Relaxed structures: Fm-3m Cu(110) on Pm-3m FeNi3(110)

2 cells of Cu(110) on 1 of FeNi3(110), with [001] along [001]; the film is strained by −1.8% and −1.8% in the plane and +1.8% along its normal. The learned potential PET-MAD placed the film on the substrate, for up to three pairs of terminations. DFT then relaxed up to 6 Å on each side of the interface, with the rest of the substrate held and the rest of the film rigid, and the same atoms of each slab alone.

The interface (20 Cu, 5 Fe and 15 Ni atoms), relaxed in r2SCAN+rVV10:
40
Lattice="3.5046 0 0 0 4.9563 0 0 0 38.4" pbc="T T F"
Ni 1.752 1.239 7.316
Ni 1.752 3.717 7.316
Fe 0 0 8.555
Ni 0 2.478 8.555
Ni 1.752 1.239 9.794
Ni 1.752 3.717 9.794
Ni 0 0 11.033
Fe 0 2.478 11.033
Ni 1.752 1.239 12.272
Ni 1.752 3.717 12.272
Fe 0.001 0 13.508
Ni 0.001 2.478 13.512
Ni 1.754 1.238 14.746
Ni 1.754 3.72 14.746
Ni 0.002 0.001 15.981
Fe 0.002 2.479 15.998
Ni 1.755 1.24 17.229
Ni 1.755 3.719 17.229
Fe 0.003 0.002 18.416
Ni 0.003 2.48 18.443
Cu 1.756 1.252 19.738
Cu 1.756 3.709 19.738
Cu 0.004 0.004 21.004
Cu 0.004 2.482 21.008
Cu 1.756 1.243 22.291
Cu 1.756 3.725 22.291
Cu 0.004 0.007 23.57
Cu 0.004 2.486 23.563
Cu 1.757 1.249 24.84
Cu 1.757 3.724 24.84
Cu 0.004 0.008 26.124
Cu 0.004 2.486 26.124
Cu 1.756 1.248 27.384
Cu 1.756 3.726 27.384
Cu 0.004 0.01 28.643
Cu 0.004 2.488 28.643
Cu 1.755 1.246 29.947
Cu 1.755 3.724 29.947
Cu 0.002 0.006 31.12
Cu 0.002 2.484 31.12

The slab of Pm-3m FeNi3(110) alone (5 Fe and 15 Ni atoms), relaxed in r2SCAN+rVV10:
20
Lattice="3.5046 0 0 0 4.9563 0 0 0 25.6" pbc="T T F"
Ni 1.752 1.239 7.224
Ni 1.752 3.717 7.224
Fe 0 0 8.463
Ni 0 2.478 8.463
Ni 1.752 1.239 9.702
Ni 1.752 3.717 9.702
Ni 0 0 10.941
Fe 0 2.478 10.941
Ni 1.752 1.239 12.181
Ni 1.752 3.717 12.181
Fe 0 0 13.42
Ni 0 2.479 13.419
Ni 1.752 1.239 14.66
Ni 1.752 3.719 14.66
Ni 0 0.001 15.909
Fe 0 2.479 15.894
Ni 1.752 1.234 17.189
Ni 1.752 3.725 17.189
Fe 0 0.001 18.283
Ni 0 2.479 18.258

The strained slab of Fm-3m Cu(110) alone (20 Cu atoms), relaxed in r2SCAN+rVV10:
20
Lattice="3.5046 0 0 0 4.9563 0 0 0 25.6" pbc="T T F"
Cu 1.754 1.245 7.103
Cu 1.754 3.723 7.103
Cu 0.002 0.006 8.269
Cu 0.002 2.484 8.269
Cu 1.754 1.246 9.598
Cu 1.754 3.724 9.598
Cu 0.002 0.006 10.864
Cu 0.002 2.485 10.864
Cu 1.754 1.246 12.147
Cu 1.754 3.724 12.147
Cu 0.002 0.006 13.434
Cu 0.002 2.485 13.434
Cu 1.754 1.246 14.693
Cu 1.754 3.724 14.693
Cu 0.002 0.008 15.953
Cu 0.002 2.486 15.953
Cu 1.753 1.244 17.256
Cu 1.753 3.722 17.256
Cu 3.504 0.004 18.43
Cu 3.504 2.482 18.43

The interface (20 Cu, 5 Fe and 15 Ni atoms), relaxed in r2SCAN+rVV10:
40
Lattice="3.5046 0 0 0 4.9563 0 0 0 38.4" pbc="T T F"
Ni 0 0 7.332
Fe 0 2.478 7.332
Ni 1.752 1.239 8.571
Ni 1.752 3.717 8.571
Fe 0 0 9.81
Ni 0 2.478 9.81
Ni 1.752 1.239 11.05
Ni 1.752 3.717 11.05
Ni 0 0 12.289
Fe 0 2.478 12.289
Ni 1.753 1.238 13.523
Ni 1.753 3.718 13.523
Ni 0.001 2.478 14.758
Fe 0.001 4.956 14.775
Ni 1.754 1.239 15.989
Ni 1.754 3.715 15.989
Fe 0.002 2.477 17.249
Ni 0.002 4.955 17.221
Ni 1.755 1.234 18.445
Ni 1.755 3.72 18.445
Cu 0.003 2.477 19.747
Cu 0.003 4.955 19.73
Cu 1.756 1.236 20.989
Cu 1.756 3.717 20.989
Cu 0.004 2.476 22.284
Cu 0.004 4.955 22.277
Cu 1.756 1.238 23.554
Cu 1.756 3.715 23.553
Cu 0.004 2.477 24.834
Cu 0.004 4.955 24.83
Cu 1.756 1.238 26.117
Cu 1.756 3.716 26.117
Cu 0.004 2.478 27.376
Cu 0.004 4.956 27.376
Cu 1.756 1.24 28.636
Cu 1.756 3.718 28.636
Cu 0.003 2.476 29.94
Cu 0.003 4.954 29.94
Cu 1.754 1.236 31.113
Cu 1.754 3.714 31.113

The slab of Pm-3m FeNi3(110) alone (5 Fe and 15 Ni atoms), relaxed in r2SCAN+rVV10:
20
Lattice="3.5046 0 0 0 4.9563 0 0 0 25.6" pbc="T T F"
Ni 0 0 7.224
Fe 0 2.478 7.224
Ni 1.752 1.239 8.463
Ni 1.752 3.717 8.463
Fe 0 0 9.702
Ni 0 2.478 9.702
Ni 1.752 1.239 10.941
Ni 1.752 3.717 10.941
Ni 0 0 12.181
Fe 0 2.478 12.181
Ni 1.752 1.237 13.422
Ni 1.752 3.719 13.422
Fe 0 0 14.669
Ni 0 2.478 14.657
Ni 1.752 1.241 15.89
Ni 1.752 3.715 15.89
Ni 0 0 17.145
Fe 0 2.478 17.183
Ni 1.752 1.246 18.286
Ni 1.752 3.709 18.287
